Relaxed crystal structures

Lu2Ni2In (Cmmm), relaxed in r2SCAN+rVV10:
{"group": "Cmmm", "cell": {"a": 3.803, "b": 13.904, "c": 3.546}, "sites": [["Lu", "4i", 0, 0.1387, 0], ["Ni", "4j", 0, 0.3015, 0.5], ["In", "2c", 0.5, 0, 0.5]]}

LuAuIn (P-62m), relaxed in r2SCAN+rVV10:
{"group": "P-62m", "cell": {"a": 7.642, "c": 3.816}, "sites": [["Lu", "3f", 0.599, 0, 0], ["In", "3g", 0.2654, 0, 0.5], ["Au", "1a", 0, 0, 0], ["Au", "2d", "1/3", "2/3", 0.5]]}

Lu3InSe5 (P21/m), relaxed in r2SCAN+rVV10:
{"group": "P2_1/m", "cell": {"a": 6.91, "b": 4.009, "c": 17.633, "beta": 97.55}, "sites": [["Lu", "2e", 0.4277, 0.25, 0.0816], ["Lu", "2e", 0.846, 0.25, 0.2757], ["Lu", "2e", 0.6599, 0.25, 0.72], ["In", "2e", 0.2508, 0.25, 0.5097], ["Se", "2e", 0.7443, 0.25, 0.0031], ["Se", "2e", 0.1523, 0.25, 0.1892], ["Se", "2e", 0.3618, 0.25, 0.8142], ["Se", "2e", 0.5463, 0.25, 0.3697], ["Se", "2e", 0.9665, 0.25, 0.6329]]}

Lu3InTe5 (P21/m), relaxed in r2SCAN+rVV10:
{"group": "P2_1/m", "cell": {"a": 7.394, "b": 4.278, "c": 18.636, "beta": 97.2}, "sites": [["Lu", "2e", 0.4388, 0.25, 0.0832], ["Lu", "2e", 0.851, 0.25, 0.2816], ["Lu", "2e", 0.6549, 0.25, 0.718], ["In", "2e", 0.2527, 0.25, 0.5019], ["Te", "2e", 0.7544, 0.25, 0.0008], ["Te", "2e", 0.1516, 0.25, 0.1887], ["Te", "2e", 0.3504, 0.25, 0.8133], ["Te", "2e", 0.5477, 0.25, 0.3761], ["Te", "2e", 0.9587, 0.25, 0.624]]}

Lu5In2Te8 (P2/m), relaxed in r2SCAN+rVV10:
{"group": "P2/m", "cell": {"a": 7.365, "b": 4.261, "c": 15.168, "beta": 99.68}, "sites": [["Lu", "1a", 0, 0, 0], ["Lu", "2m", 0.7395, 0, 0.2304], ["Lu", "2n", 0.2429, 0.5, 0.23], ["In", "1g", 0.5, 0, 0.5], ["In", "1f", 0, 0.5, 0.5], ["Te", "2m", 0.37, 0, 0.1133], ["Te", "2n", 0.8624, 0.5, 0.1123], ["Te", "2m", 0.1121, 0, 0.3463], ["Te", "2n", 0.6154, 0.5, 0.347]]}

Lu4In2Se7 (Cmmm), relaxed in r2SCAN+rVV10:
{"group": "Cmmm", "cell": {"a": 16.439, "b": 11.058, "c": 3.987}, "sites": [["Lu", "4e", 0.25, 0.25, 0], ["Lu", "4h", 0.3785, 0, 0.5], ["In", "4i", 0, 0.155, 0], ["Se", "2b", 0.5, 0, 0], ["Se", "4g", 0.2601, 0, 0], ["Se", "8q", 0.1313, 0.2485, 0.5]]}

Lu4In2Se7 (Amm2), relaxed in r2SCAN+rVV10:
{"group": "Amm2", "cell": {"a": 3.986, "b": 16.455, "c": 11.055}, "sites": [["Lu", "4d", 0, 0.2436, 0], ["Lu", "4e", 0.5, 0.1223, 0.2573], ["In", "2a", 0, 0, 0.5698], ["In", "2a", 0, 0, 0.8848], ["Se", "2a", 0, 0, 0.277], ["Se", "4d", 0, 0.24, 0.2506], ["Se", "4e", 0.5, 0.1237, 0.0042], ["Se", "4e", 0.5, 0.1391, 0.5062]]}

Lu3InTe5 (P21/m), relaxed in r2SCAN+rVV10:
{"group": "P2_1/m", "cell": {"a": 7.403, "b": 4.272, "c": 18.856, "beta": 96.97}, "sites": [["Lu", "2e", 0.6188, 0.25, 0.0799], ["Lu", "2e", 0.6921, 0.25, 0.285], ["Lu", "2e", 0.8315, 0.25, 0.7271], ["In", "2e", 0.7351, 0.25, 0.5079], ["Te", "2e", 0.2463, 0.25, 0.0049], ["Te", "2e", 0.975, 0.25, 0.1836], ["Te", "2e", 0.5084, 0.25, 0.8119], ["Te", "2e", 0.3671, 0.25, 0.3654], ["Te", "2e", 0.1163, 0.25, 0.6216]]}

Lu3InTe5 (Pm), relaxed in r2SCAN+rVV10:
{"group": "Pm", "cell": {"a": 7.41, "b": 4.288, "c": 18.34, "beta": 90.09}, "sites": [["Te", "1a", 0.7555, 0, 0.002], ["Te", "1b", 0.2502, 0.5, 0.9828], ["Lu", "1a", 0.3963, 0, 0.069], ["Te", "1a", 0.0759, 0, 0.1773], ["Te", "1b", 0.5632, 0.5, 0.1782], ["Lu", "1a", 0.3954, 0, 0.2775], ["Lu", "1b", 0.9108, 0.5, 0.2684], ["Te", "1a", 0.7404, 0, 0.3635], ["Te", "1b", 0.2336, 0.5, 0.3717], ["In", "1a", 0.065, 0, 0.4949], ["In", "1b", 0.5773, 0.5, 0.4888], ["Te", "1a", 0.4007, 0, 0.6165], ["Te", "1b", 0.9088, 0.5, 0.6178], ["Lu", "1a", 0.7348, 0, 0.7114], ["Lu", "1b", 0.2422, 0.5, 0.7123], ["Te", "1a", 0.0679, 0, 0.8078], ["Te", "1b", 0.5734, 0.5, 0.8053], ["Lu", "1b", 0.8918, 0.5, 0.9125]]}

Lu3InSe6 (R-3), relaxed in r2SCAN+rVV10:
{"group": "R-3", "cell": {"a": 6.957, "c": 37.722}, "sites": [["Lu", "6c", 0, 0, 0.076], ["Lu", "6c", 0, 0, 0.173], ["In", "6c", 0, 0, 0.324], ["Lu", "6c", 0, 0, 0.4224], ["Se", "18f", 0.691, 0.0013, 0.1245], ["Se", "18f", 0.3078, 0.0019, 0.3736]]}

Lu3InSe6 (C2/m), relaxed in r2SCAN+rVV10:
{"group": "C2/m", "cell": {"a": 6.9, "b": 11.941, "c": 6.787, "beta": 109.62}, "sites": [["In", "2b", 0, 0.5, 0], ["Lu", "2c", 0, 0, 0.5], ["Lu", "4h", 0, 0.6675, 0.5], ["Se", "4i", 0.2579, 0, 0.2494], ["Se", "8j", 0.2483, 0.3362, 0.2521]]}

Lu3InS6 (R3), relaxed in r2SCAN:
{"group": "R3", "cell": {"a": 6.694, "c": 18.077}, "sites": [["In", "3a", 0, 0, 0.35], ["Lu", "3a", 0, 0, 0.1502], ["Lu", "3a", 0, 0, 0.6475], ["Lu", "3a", 0, 0, 0.8473], ["S", "9b", 0.3044, 0.0025, 0.2484], ["S", "9b", 0.6955, 0.0031, 0.747]]}

Lu3InSe6 (Fdd2), relaxed in PBEsol:
{"group": "Fdd2", "cell": {"a": 11.11, "b": 7.927, "c": 23.739}, "sites": [["In", "8a", 0, 0, 0.0833], ["Lu", "8a", 0, 0, 0.9226], ["Lu", "8a", 0, 0, 0.2566], ["Lu", "8a", 0, 0, 0.7531], ["Se", "16b", 0.0003, 0.2529, 0.0053], ["Se", "16b", 0.0016, 0.2451, 0.1745], ["Se", "16b", 0.9934, 0.2466, 0.8387]]}

Lu3InSe6 (R-3), relaxed in PBEsol:
{"group": "R-3", "cell": {"a": 6.935, "c": 37.549}, "sites": [["Lu", "6c", 0, 0, 0.0761], ["Lu", "6c", 0, 0, 0.1727], ["In", "6c", 0, 0, 0.3238], ["Lu", "6c", 0, 0, 0.4225], ["Se", "18f", 0.6918, 0.0026, 0.1244], ["Se", "18f", 0.3072, 0.0032, 0.3737]]}

Lu3InSe6 (Fdd2), relaxed in r2SCAN+rVV10:
{"group": "Fdd2", "cell": {"a": 11.163, "b": 7.969, "c": 23.817}, "sites": [["In", "8a", 0, 0, 0.0833], ["Lu", "8a", 0, 0, 0.9212], ["Lu", "8a", 0, 0, 0.2559], ["Lu", "8a", 0, 0, 0.7517], ["Se", "16b", 0.0003, 0.2504, 0.0047], ["Se", "16b", 0.0016, 0.2446, 0.1733], ["Se", "16b", 0.9929, 0.2461, 0.8374]]}
